Relaxed structures from a DFT study of gaseous TiH4; name: titanium tetrahydride

They can include metastable forms and fragments. An ion may have rearranged or come apart. Learned potentials proposed many of the starting structures.

The neutral form of TiH4 (4 H and 1 Ti atoms, singlet), relaxed in ωB97X-D3(BJ):
5
pbc="F F F"
Ti 0 0 0
H 1.229 -0.928 -0.695
H 0.519 1.602 0.147
H -0.373 -0.614 1.53
H -1.374 -0.059 -0.982

The cation of TiH4 (4 H and 1 Ti atoms, charge +1, doublet), relaxed in ωB97X-D3(BJ):
5
pbc="F F F"
Ti 0.014 0.187 1.066
H -0.069 0.869 -0.711
H 0.063 -1.059 -0.372
H 0.079 -1.542 0.28
H -0.087 1.545 -0.263

The anion of TiH4 (4 H and 1 Ti atoms, charge -1, doublet), relaxed in ωB97X-D3(BJ):
5
pbc="F F F"
Ti 0 0 0
H 1.379 -0.918 -0.73
H 0.636 1.691 0.102
H -0.494 -0.674 1.605
H -1.521 -0.1 -0.977
